Relaxed structures: amorphous Si56H31N13 at 2.014 g/cm³

A learned potential made each cell by melting and quenching, and DFT then relaxed it at 0 K.

A cell of the glass, at a fixed density (H39N17Si71), relaxed in r2SCAN+rVV10:
127
Lattice="12.3263 0 0 0 12.3263 0 0 0 12.3263" pbc="T T T"
Si 0.96 9.48 0.002
Si 8.077 11.915 0.075
Si 12.125 11.399 0.679
Si 3.439 0.515 0.873
Si 6.772 8.826 1.015
H 11.212 7.235 1.086
H 1.539 8.647 1.058
Si 7.164 5.149 1.447
H 3.551 9.446 1.375
Si 3.235 6.088 1.577
Si 11.091 1.898 1.705
Si 5.582 6.811 1.822
Si 6.628 11.132 1.897
Si 7.185 2.777 1.997
Si 2.623 3.824 1.975
Si 5.473 0.892 2.062
H 11.953 4.861 2.344
Si 8.779 8.945 2.342
Si 0.312 3.534 2.448
Si 10.469 7.303 2.378
H 0.063 9.364 2.483
Si 9.094 5.385 2.68
Si 11.797 12.264 2.727
Si 1.823 0.326 2.775
Si 3.453 9.177 2.834
Si 8.693 11.317 2.812
Si 9.453 2.882 3.024
Si 2.177 7.234 3.269
H 4.871 9.101 3.251
Si 0.044 8.269 3.499
H 8.181 8.61 3.656
H 8.516 5.719 4.003
Si 3.581 3.273 4.083
Si 2.49 10.834 4.058
N 0.163 2.993 4.168
Si 5.759 7.265 4.175
Si 8.903 0.824 4.344
Si 4.901 1.321 4.289
H 11.952 5.785 4.502
H 6.303 8.615 4.464
Si 1.603 2.089 4.561
H 4.322 7.281 4.553
Si 10.957 3.632 4.707
N 4.21 4.739 4.886
N 11.255 5.29 5.042
Si 2.936 6.058 5.203
Si 6.94 1.833 5.325
Si 0.945 9.571 5.294
N 7.172 3.61 5.422
N 6.452 6.281 5.415
H 8.476 8.067 5.374
Si 3.759 11.981 5.61
Si 5.782 4.718 5.702
H 1.799 5.22 5.698
H 3.943 8.945 5.859
N 10.046 3.24 6.153
Si 7.792 7.065 6.203
Si 10.06 12.237 6.218
H 10.902 7.457 6.41
Si 2.735 8.238 6.389
Si 12.325 11.461 6.431
Si 1.82 0.769 6.515
Si 8.544 4.071 6.452
N 8.889 5.769 6.483
Si 10.616 6.012 6.47
H 10.591 9.309 6.976
Si 10.504 1.97 7.267
Si 6.125 1.008 7.391
N 5.43 4.395 7.357
Si 5.141 11.213 7.384
N 7.208 7.99 7.549
H 11.942 2.136 7.636
H 1.804 3.706 7.686
H 11.207 5.413 7.689
Si 11.411 10.037 7.995
Si 4.809 2.873 8.071
N 8.124 3.693 8.075
Si 6.987 9.634 8.072
Si 8.819 11.214 8.085
Si 2.428 2.443 8.192
H 6.702 7.412 8.222
H 0.166 7.139 8.424
Si 6.662 4.416 8.601
Si 2.69 8.829 8.691
H 2.358 11.93 8.829
Si 8.98 2.466 8.951
Si 0.424 8.472 9.044
Si 7.599 0.601 9.122
N 10.192 10.705 9.077
Si 3.506 11.021 9.112
H 6.978 5.735 9.176
H 3.462 4.64 9.391
H 9.804 6.693 9.446
N 5.754 3.292 9.502
H 3.535 7.877 9.469
N 6.55 9.399 9.777
H 5.646 9.786 10.03
H 0.388 3.287 10.349
Si 1.493 2.29 10.425
H 5.086 6.958 10.388
H 11.647 5.585 10.506
H 0.848 0.952 10.563
Si 10.556 6.562 10.724
H 8.495 8.063 10.738
Si 3.879 4.916 10.8
Si 10.272 10.544 10.79
N 5.109 6.112 10.942
Si 6.272 0.444 11.076
Si 5.819 2.755 11.118
Si 9.654 2.929 11.081
H 1.902 7.275 11.14
Si 11.583 8.617 11.052
Si 7.607 9.176 11.143
H 6.06 5.849 11.171
H 10.796 3.818 11.403
H 2.037 9.878 11.374
Si 4.279 11.494 11.351
N 8.668 10.529 11.469
N 4.34 3.471 11.676
N 11.053 11.845 11.711
H 9.63 6.113 11.794
Si 2.15 6.016 11.889
H 4.671 10.141 11.861
Si 10.045 0.924 12.191
Si 7.69 3.58 12.166
H 0.847 5.349 12.157
Si 2.967 2.609 12.316

A cell of the glass, at a fixed density (H40N16Si72), relaxed in r2SCAN+rVV10:
128
Lattice="12.3535 0 0 0 12.3535 0 0 0 12.3535" pbc="T T T"
H 6.15 4.311 0.145
Si 3.246 5.066 0.111
Si 9.247 6.228 0.052
H 6.257 9.183 0.064
Si 12.015 2.414 0.192
N 3.74 0.632 0.27
H 12.213 3.873 0.304
H 8.729 10.666 0.323
Si 7.057 7.029 0.374
Si 3.786 9.842 0.517
H 6.225 12.11 0.525
H 11.499 10.828 0.563
Si 2.288 1.137 1.023
Si 4.835 11.854 1.015
H 9.713 5.249 1.071
Si 1.376 6.199 1.053
H 9.203 0.15 1.205
H 4.334 8.635 1.204
Si 11.46 9.54 1.318
H 5.127 2.846 1.463
N 11.492 1.522 1.557
N 1.346 12.191 1.68
Si 3.853 3.531 1.801
H 6.616 6.975 1.794
N 0.722 9.349 1.985
Si 1.921 10.596 1.961
Si 10.037 0.817 2.225
N 2.702 2.28 2.291
H 11.449 3.793 2.256
H 6.564 9.006 2.41
H 10.437 9.653 2.371
H 10.941 7.477 2.492
Si 0.082 0.543 2.626
Si 0.044 4.847 2.638
H 8.27 6.021 2.665
Si 1.55 7.922 2.662
H 4.662 6.36 2.815
H 9.216 1.756 3.015
H 6.744 1.767 3.101
N 11.014 12.097 3.227
Si 4.84 11.675 3.317
Si 5.56 9.461 3.409
Si 4.219 5.129 3.543
H 8.095 11.792 3.501
Si 11.084 6.524 3.641
H 9.077 9.659 3.735
Si 1.927 2.565 3.807
N 1.145 4.127 3.79
N 0.809 1.278 4.002
Si 8.817 6.091 4.036
Si 3.487 8.498 3.971
Si 2.855 10.716 4.122
Si 6.026 1.09 4.213
Si 8.43 10.748 4.518
H 8.58 2.889 4.611
Si 2.078 5.3 4.749
Si 0.651 7.178 4.694
H 11.79 10.152 4.775
Si 11.132 11.491 4.852
Si 8.077 4.185 5.142
N 2.962 2.65 5.222
Si 5.756 4.492 5.222
H 7.026 0.706 5.255
Si 7.629 7.517 5.439
Si 6.681 9.598 5.406
Si 4.671 2.468 5.497
Si 0.365 0.695 5.596
H 0.796 8.251 5.71
N 9.61 11.323 5.653
Si 3.83 7.787 6.229
Si 2 11.466 6.182
H 10.672 8.091 6.348
Si 5.777 6.485 6.401
Si 2.289 3.774 6.508
H 8.604 7.586 6.562
Si 0.355 2.494 7.06
Si 5.047 9.625 7.074
H 1.305 10.201 7.051
Si 9.348 11.658 7.334
H 8.275 0.316 7.426
Si 8.782 4.417 7.356
Si 4.952 1.358 7.489
Si 3.943 11.62 7.45
Si 0.25 5.906 7.642
Si 10.987 7.598 7.72
H 10.7 12.094 7.764
H 6.374 1.26 7.892
H 9.967 1.73 7.864
Si 10.595 3.079 7.887
Si 2.461 6.738 7.905
Si 3.525 4.718 8.404
Si 9.011 6.482 8.471
Si 6.657 6.854 8.546
N 8.906 10.454 8.532
H 4.199 2.039 8.589
N 11.437 9.103 8.577
Si 0.718 9.568 8.735
Si 0.621 1.273 9.02
Si 5.822 8.944 9.178
Si 7.546 3.745 9.287
H 11.595 1.196 9.535
Si 5.627 5.008 9.506
Si 10.257 9.952 9.515
H 6.875 11.94 9.478
Si 7.468 10.577 9.557
H 7.553 2.309 9.699
Si 3.499 11.433 9.712
Si 1.213 11.55 9.744
Si 2.094 8.019 9.818
Si 0.218 5.227 9.916
H 10.916 11.175 10.033
Si 10.84 3.703 10.127
Si 2.337 4.423 10.378
Si 9.091 5.142 10.374
Si 1.992 2.213 10.643
Si 3.901 9.328 10.563
H 5.293 1.645 10.736
Si 3.964 1.002 10.927
N 9.719 9.001 10.865
H 10.315 1.592 11.081
H 0.72 11.429 11.154
N 10.808 2.44 11.343
Si 0.421 7.039 11.339
Si 8.302 9.76 11.579
Si 5.501 5.487 11.819
Si 10.736 8.048 11.977
N 1.264 1.839 12.188
N 7.114 8.672 12.197

A cell of the glass, at a fixed density (H39N17Si71), relaxed in r2SCAN+rVV10:
127
Lattice="12.3263 0 0 0 12.3263 0 0 0 12.3263" pbc="T T T"
H 7.908 4.402 0.026
H 11.49 10.979 0.077
Si 10.829 5.062 0.405
Si 10.214 7.955 0.398
Si 0.616 7.108 0.631
Si 5.784 0.543 0.831
Si 8.142 3.171 0.823
N 11.272 6.672 0.878
Si 8.301 9.989 1.037
N 0.561 8.795 1.052
N 2.826 10.506 1.172
Si 8.155 12.309 1.157
H 1.551 6.286 1.412
Si 6.363 8.652 1.372
H 8.544 6.036 1.495
N 9.89 9.312 1.46
Si 3.967 3.942 1.774
Si 12.232 2.24 1.939
Si 6.02 2.66 1.892
Si 4.103 11.559 1.906
Si 10.209 3.559 2.095
Si 1.491 9.808 2.061
N 0.192 10.92 2.413
Si 10.918 10.181 2.639
Si 2.035 2.996 2.853
Si 8.186 6.117 2.927
H 4.98 6.852 2.947
H 10.106 11.403 2.872
Si 2.717 0.77 2.977
H 2.626 6.382 3.011
Si 5.412 9.959 3.026
Si 0.48 0.184 3.053
H 6.828 5.541 3.081
H 0.376 6.715 3.099
Si 3.969 5.788 3.175
H 8.253 7.544 3.322
Si 8.274 0.34 3.444
N 1.99 8.877 3.426
Si 6.917 2.224 3.987
Si 9.7 4.73 4.067
Si 0.762 7.755 4.073
Si 3.562 9.121 4.197
Si 7.268 10.679 4.302
Si 11.108 8.986 4.601
H 10.873 5.424 4.682
H 6.249 7.024 4.851
Si 9.84 1.046 5.091
H 3.785 7.941 5.075
Si 3.298 0.79 5.192
Si 2.283 3.237 5.169
H 1.365 7.053 5.222
Si 12.078 0.336 5.338
Si 8.775 9.007 5.298
Si 8.655 3.089 5.373
Si 3.899 4.971 5.384
Si 5.418 1.624 5.619
Si 3.395 10.861 5.707
H 5.254 4.573 5.846
Si 7.109 7.46 5.98
Si 6.754 12.1 6.068
H 3.364 5.996 6.324
Si 11.855 10.47 6.33
Si 1.413 1.604 6.532
H 7.645 6.236 6.649
H 1.897 8.406 6.688
Si 8.902 12.165 6.841
Si 1.783 9.87 6.961
H 0.128 6.623 7.056
Si 5.231 10.897 7.084
Si 9.597 10.017 7.256
Si 6.037 8.844 7.525
Si 7.842 3.05 7.637
Si 5.534 2.427 7.779
H 4.684 3.628 8.025
H 9.435 5.719 8.264
H 4.454 5.83 8.439
Si 0.591 6.923 8.434
Si 8.912 1.221 8.607
H 1.998 6.509 8.572
N 4.671 8.473 8.588
N 2.298 10.105 8.623
N 4.729 11.348 8.71
Si 2.079 1.609 8.849
Si 7.944 9.232 8.85
H 2.537 3.036 8.874
Si 9.042 4.488 9.006
N 0.143 8.516 8.963
Si 4.348 0.711 9.069
H 9.925 7.935 9.126
H 12.187 11.044 9.128
H 8.258 6.887 9.214
Si 3.899 9.902 9.242
H 0.766 4.13 9.348
Si 4.55 6.927 9.436
Si 0.846 9.988 9.465
N 10.497 3.714 9.57
N 11.801 6.253 9.619
N 7.793 7.673 9.657
Si 11.167 7.843 9.867
Si 10.646 1.995 9.973
Si 11.893 4.619 10.059
H 8.169 4.913 10.135
Si 7.596 0.552 10.346
H 3.343 6.922 10.298
Si 0.401 1.083 10.53
Si 7.348 10.605 10.614
Si 6.446 7.269 10.696
H 5.69 2.855 10.924
H 3.26 4.343 10.903
Si 5.54 1.365 10.956
N 4.007 9.761 10.972
N 1.238 10.066 11.121
N 11.045 8.66 11.355
H 2.906 12.061 11.435
H 1.068 7.009 11.553
Si 5.621 9.321 11.582
H 8.478 10.01 11.635
H 6.871 6.286 11.727
H 3.547 2.123 11.789
N 12.093 4.365 11.771
H 9.698 5.284 11.79
Si 2.736 10.624 11.774
Si 9.092 1.437 11.889
Si 0.646 2.855 12.072
Si 2.92 3.457 12.055
Si 12.198 9.738 12.071
H 8.909 7.449 12.283

A cell of the glass, at a fixed density (H40N16Si71), relaxed in r2SCAN+rVV10:
127
Lattice="12.3027 0 0 0 12.3027 0 0 0 12.3027" pbc="T T T"
Si 7.65 10.422 0.046
H 11.097 5 0.135
H 4.555 12.116 0.113
Si 1.099 0.454 0.15
Si 11.707 1.942 0.516
Si 5.653 8.164 0.649
H 10.278 8.5 0.57
Si 9.842 9.926 0.572
N 2.891 4.215 0.734
Si 8.074 3.926 0.826
Si 3.491 11.402 0.864
Si 7.648 0.287 0.968
Si 2.208 5.827 0.974
N 6.387 9.688 1.031
N 6.598 6.771 1.129
Si 11.58 4.112 1.234
Si 3.347 7.913 1.191
H 0.79 9.289 1.216
N 2.222 0.141 1.444
H 4.243 2.081 1.358
H 9.23 6.431 1.621
Si 9.82 0.894 1.802
Si 3.58 3.239 1.981
H 6.267 2.193 2.208
Si 7.91 6.765 2.23
Si 9.752 3.21 2.311
N 4.176 10.639 2.253
N 6.62 12.116 2.29
H 11.733 8.219 2.413
Si 5.886 10.568 2.429
Si 6.425 3.611 2.623
Si 0.596 5.365 2.641
Si 10.381 11.066 2.58
H 8.115 8.115 2.825
N 4.762 4.1 2.94
H 6.456 0.481 3.042
Si 2.018 0.913 3.001
N 2.302 2.61 2.969
H 11.774 10.836 3.044
H 1.771 10.314 3.183
Si 3.291 6.988 3.266
H 0.612 0.736 3.426
H 7.702 5.83 3.357
Si 11.913 7.265 3.543
Si 3.127 10.697 3.618
H 9.441 10.672 3.664
H 7.057 9.118 3.812
N 6.309 9.801 3.928
Si 1.594 3.79 4.038
N 3.095 0.065 4.07
Si 4.283 5.11 4.316
Si 9.616 3.434 4.601
Si 1.564 7.753 4.73
H 3.625 9.796 4.667
Si 7.297 3.528 4.804
H 0.528 3.175 4.852
H 9.062 6.458 4.911
H 1.541 9.208 5.018
H 10.174 2.15 5.088
H 3.573 2.192 5.138
N 2.875 4.381 5.07
Si 10.187 7.4 5.114
H 9.625 8.78 5.076
H 10.402 4.549 5.191
Si 4.088 0.812 5.306
H 6.804 6.705 5.276
H 4.954 11.31 5.327
Si 6.122 10.379 5.548
H 8.79 11.999 5.615
Si 6.289 1.618 5.823
Si 6.213 5.423 5.752
H 0.455 1.492 6.078
H 5.207 8.307 6.333
H 10.639 10.195 6.408
Si 7.584 12.003 6.496
N 5.796 9.086 6.595
H 0.419 11.31 6.626
Si 2.965 3.573 6.652
H 9.609 1.232 6.941
Si 1.354 6.964 6.913
H 2.579 10.939 6.933
Si 11.33 6.845 7.045
Si 1.496 1.761 7.113
Si 3.042 0.019 7.261
Si 5.159 2.952 7.425
H 10.802 3.268 7.362
Si 11.724 10.51 7.376
H 5.935 9.146 7.594
Si 10.086 2.136 8
H 9.256 8.771 7.967
Si 6.357 4.903 8.063
Si 2.024 5.108 8.11
Si 0.222 8.503 8.255
Si 10.57 5.567 8.781
H 7.643 7.241 8.779
Si 8.371 11.826 8.772
N 8.745 2.754 8.889
N 11.206 1.222 8.963
Si 8.505 4.474 9.079
Si 10.735 11.804 9.07
Si 0.418 2.107 9.173
Si 8.627 8.28 9.233
Si 5.379 1.763 9.341
Si 3.712 0.182 9.493
Si 0.214 4.478 9.535
H 1.974 10.121 9.543
H 5.999 9.992 9.632
Si 7.7 1.572 9.665
H 4.122 9.197 9.993
Si 7.425 10.108 10.041
Si 3.155 5.467 10.051
Si 5.445 5.357 10.206
Si 3.239 10.355 10.311
Si 10.233 7.115 10.503
Si 0.135 8.102 10.621
Si 2.105 1.51 10.667
Si 5.325 3.174 11.139
Si 1.207 6.082 11.119
Si 8.658 5.459 11.317
Si 3.093 3.544 11.412
Si 10.939 11.368 11.378
Si 6.723 6.692 11.618
Si 9.953 1.165 11.654
Si 7.293 2.131 11.891
N 2.755 10.34 11.991
N 0.273 11.319 11.952
Si 1.073 9.795 12.159

A cell of the glass, at a fixed density (H39N17Si71), relaxed in r2SCAN+rVV10:
127
Lattice="12.3263 0 0 0 12.3263 0 0 0 12.3263" pbc="T T T"
N 1.221 3.913 0.033
Si 4.745 7.875 0.012
Si 2.054 5.442 0.243
H 5.812 1.692 0.259
Si 8.654 0.026 0.476
Si 10.102 3.296 0.456
Si 8.221 6.687 0.504
N 10.437 12.247 0.692
N 11.542 9.842 0.925
H 5.562 10.812 0.885
Si 4.799 12.073 0.994
N 5.831 1.145 1.118
N 11.516 2.409 1.111
Si 10.046 8.932 1.108
Si 6.941 4.887 1.154
N 1.847 1.38 1.339
Si 0.845 2.827 1.303
Si 0.471 8.776 1.48
Si 10.857 1.037 1.924
Si 7.375 1.267 1.999
H 1.654 9.493 2.028
Si 8.495 3.519 2.196
H 12.063 5.919 2.169
Si 4.418 7.468 2.239
H 9.554 1.51 2.401
N 3.862 12.067 2.426
H 4.773 2.424 2.496
Si 2.868 5.741 2.491
H 1.09 3.488 2.605
Si 2.899 1.129 2.733
Si 8.342 7.755 2.658
H 3.487 11.174 2.731
H 8.54 10.928 2.838
Si 6.352 6.407 2.926
H 4.011 8.764 2.862
Si 12.001 7.167 3.012
H 1.016 11.085 2.979
N 3.926 2.451 3.063
H 7.08 0.718 3.35
N 11.512 0.573 3.435
Si 7.809 9.865 3.589
H 6.364 10.257 3.613
Si 3.568 3.929 3.863
Si 0.632 12.118 3.952
N 1.939 0.89 4.123
Si 9.934 6.834 4.087
H 6.124 5.664 4.197
Si 9.394 4.524 4.287
Si 1.581 6.592 4.275
H 9.224 1.639 4.353
H 4.762 4.342 4.641
H 4.661 7.545 4.577
H 5.554 0.052 4.744
Si 10.601 1.251 4.792
N 2.302 3.523 4.998
H 8.257 4.412 5.265
H 0.361 11.563 5.288
H 6.497 1.231 5.372
H 0.541 9.393 5.441
Si 2.136 1.886 5.507
Si 11.215 3.516 5.452
Si 1.074 4.651 5.537
Si 3.488 7.554 5.488
N 5.825 0.507 5.614
Si 8.649 9.992 5.799
H 2.724 10.701 5.842
Si 10.029 8.061 6.126
H 5.049 10.178 6.149
H 6.315 12.141 6.174
H 4.331 1.096 6.256
H 0.901 1.805 6.33
Si 3.663 9.714 6.449
Si 9.903 11.972 6.367
N 3.355 1.345 6.582
Si 12.149 9.027 6.698
H 7.475 9.974 6.724
H 5.778 3.174 7.209
Si 4.063 6.071 7.226
H 7.502 1.668 7.487
Si 10.475 3.105 7.641
Si 8.941 1.322 7.672
Si 1.843 5.525 7.659
Si 11.575 11.116 7.738
H 11.641 6.297 7.809
Si 5.578 4.436 7.975
Si 10.216 6.723 8.046
Si 2.889 0.992 8.151
Si 1.236 7.852 8.18
H 7.292 7.956 8.336
Si 0.775 0.202 8.736
H 2.373 2.609 8.654
Si 3.145 9.208 8.669
H 5.073 0.908 8.979
Si 9.521 4.746 9.032
H 7.822 10.176 8.954
N 4.166 0.478 9.15
Si 4.345 7.305 9.178
Si 11.847 2.124 9.359
Si 2.32 4.038 9.414
Si 7.273 5.095 9.468
Si 6.658 7.374 9.56
Si 9.77 1.146 9.811
Si 10.232 8.1 9.912
N 2.913 10.425 9.94
Si 10.617 11.317 9.94
Si 8.856 9.939 9.995
Si 4.633 4.037 10.12
Si 0.183 8.6 10.112
Si 1.226 10.794 10.309
Si 4.12 11.582 10.403
H 5.482 11.002 10.471
Si 0.466 3.827 10.754
H 1.892 1.475 11.078
Si 10.726 4.869 11.102
Si 3.896 6.019 11.123
Si 6.708 3.742 11.354
Si 8.51 2.022 11.513
H 2.411 8.108 11.742
Si 6.914 8.238 11.743
Si 10.314 6.988 11.936
H 4.03 9.099 11.884
N 0.954 11.542 11.918
Si 1.061 7.496 11.998
N 3.714 12.231 11.961
Si 2.085 0.504 12.195
Si 8.284 10.073 12.203
Si 11.569 11.201 12.195

A cell of the glass, at a fixed density (H40N16Si72), relaxed in r2SCAN+rVV10:
128
Lattice="12.3535 0 0 0 12.3535 0 0 0 12.3535" pbc="T T T"
Si 8.952 8.112 0.142
Si 1.614 7.083 0.184
Si 1.114 9.355 0.151
H 0.932 2.09 0.322
Si 2.94 12.258 0.374
Si 6.031 5.537 0.462
Si 0.831 5.049 0.905
Si 10.783 0.442 1.081
Si 7.958 4.377 1.069
Si 4.957 8.989 1.084
N 10.068 11.198 1.194
Si 11.113 4.135 1.404
H 12.186 0.541 1.529
Si 6.37 0.271 1.617
H 9.905 1.322 1.888
H 11.576 2.815 1.919
H 5.383 1.31 2.028
H 7.692 0.603 2.195
Si 4.421 5.449 2.166
H 6.68 2.944 2.275
Si 1.32 10.223 2.286
Si 9.042 7.254 2.435
Si 1.837 7.962 2.358
H 2.481 2.903 2.517
Si 2.37 4.395 2.493
H 8.278 9.797 2.513
Si 5.321 10.75 2.52
Si 3.131 11.658 2.597
Si 9.465 10.655 2.742
Si 9.421 4.963 2.75
Si 3.995 7.647 2.833
H 11.402 12.19 3.418
H 9.054 11.84 3.526
H 4.694 2.771 3.688
Si 6.179 2.8 3.674
N 10.645 9.789 3.716
Si 7.051 7.515 3.841
Si 12.015 10.869 3.753
Si 10.634 8.06 4.026
Si 0.586 7.286 4.145
Si 5.59 5.555 4.16
Si 6.007 9.594 4.443
H 6.676 0.556 4.466
N 6.721 4.258 4.454
N 6.87 1.538 4.607
H 2.009 1.632 4.642
Si 1.683 5.169 4.572
Si 2.617 0.272 4.675
H 11.333 3.054 4.841
Si 8.38 4.583 4.829
H 0.76 4.132 5.095
Si 4.013 8.479 5.157
H 6.925 10.441 5.268
H 3.855 0.317 5.498
Si 8.385 6.822 5.594
N 10.007 7.528 5.574
Si 1.663 8.862 5.591
Si 1.045 11.116 5.554
N 8.854 3.163 5.692
Si 3.779 5.146 5.709
H 11.101 0.388 5.751
Si 10.478 2.69 5.987
Si 7.539 2.104 6.085
N 10.51 1.007 6.287
H 6.476 2.866 6.766
H 0.396 11.6 6.796
Si 3.823 7.025 7.014
H 5.944 9.641 6.994
H 5.525 12.206 6.969
H 3.827 2.083 7.102
H 1.049 4.158 7.074
N 7.939 0.848 7.195
Si 10.699 7.19 7.169
N 10.936 3.382 7.503
Si 3.938 3.525 7.468
Si 9.552 0.357 7.558
Si 0.571 8.133 7.59
H 9.667 11.25 7.557
Si 7.49 7.007 7.7
Si 6.535 0.216 7.993
H 0.226 1.358 8.046
Si 10.306 4.919 8.061
Si 1.866 4.367 8.295
Si 5.457 6.373 8.416
Si 6.413 9.604 8.38
N 7.798 8.548 8.495
Si 2.1 6.676 8.561
Si 11.492 2.173 8.652
Si 8.056 4.986 8.682
H 10.144 9.839 8.659
H 0.804 11.269 8.691
Si 5.785 4.131 8.805
Si 9.529 8.497 8.794
H 5.957 1.243 8.888
N 6.951 11.159 8.874
N 10.161 1.056 9.068
Si 1.035 9.861 9.131
H 3.74 11.472 9.148
N 5.003 9.198 9.365
Si 3.527 10.096 9.7
Si 0.375 3.676 9.979
H 8.021 5.407 10.126
Si 11.1 5.366 10.208
Si 5.182 7.696 10.27
Si 7.418 10.99 10.532
Si 9.589 0.569 10.637
H 3.449 5.279 10.833
Si 3.082 6.735 10.758
Si 10.532 7.582 10.762
N 9.103 11.25 10.794
Si 11.852 9.527 10.939
H 7.108 9.606 10.925
H 5.462 1.018 11.029
Si 5.901 3.897 11.136
N 8.104 1.303 11.203
H 11.728 1.221 11.442
Si 8.015 2.977 11.56
Si 6.646 0.418 11.666
H 4.905 2.955 11.72
N 10.852 0.821 11.757
H 2.916 3.117 11.773
Si 9.795 4.316 11.809
Si 1.453 3.268 11.943
Si 3.317 10.044 12.025
Si 9.91 10.323 12.034
H 3.791 0.972 12.154
Si 6.56 7.73 12.185
H 1.537 0.126 12.295
